Relaxed surfaces of SrSi5Be (Cmc21)

Miller indices refer to the conventional cell with roughly a = 4.2 Å, b = 10.3 Å, c = 11.9 Å. A slab's termination, or an adsorbate's site, needn't be the most stable one. Unless it was free, the lattice is the bulk crystal's, which may come from another functional.

A (111) slab (6 Be, 30 Si and 6 Sr atoms), relaxed in r2SCAN with the first 17 atoms held:
42
Lattice="5.6471 0 0 1.3866 13.1804 0 0 0 25.8044" pbc="T T F"
Si 4.102 4.089 10.818
Sr 1.413 8.257 10.991
Sr 1.461 1.588 11.257
Be 4.497 6.185 11.586
Si 4.193 0.16 11.903
Si 0.927 5.423 12.172
Si 1.947 11.979 12.29
Si 4.266 2.495 12.616
Si 4.419 10.125 12.71
Si 2.941 6.361 13.232
Be 4.024 12.304 13.195
Si 6.623 10.243 13.604
Si 0.511 3.628 13.686
Si 2.868 8.711 13.893
Si 2.716 3.047 14.375
Sr 5.673 7.214 14.548
Sr 0.075 0.546 14.814
Sr 2.935 3.034 7.771
Si 5.665 1.458 8.457
Si 2.477 6.34 8.462
Si 1.885 0.076 8.649
Be 5.947 6.251 8.713
Si 5.701 3.806 9.076
Be 3.945 0.403 9.427
Si 4.27 7.415 9.647
Si 5.859 11.498 9.804
Si 2.535 11.417 9.927
Si 1.942 4.806 10.152
Si 4.274 9.798 10.319
Be 3.146 5.133 15.088
Si 4.219 12.389 15.52
Si 5.176 4.312 15.701
Si 6.083 10.88 15.933
Si 2.893 1.576 16.259
Si 3.11 8.816 16.324
Be 2.624 11.025 16.262
Si 1.538 5.25 16.626
Si 1.19 2.957 17.319
Si 5.259 9.111 17.301
Si 4.524 2.884 17.514
Si 1.477 7.53 17.528
Sr 4.277 6.158 18.106
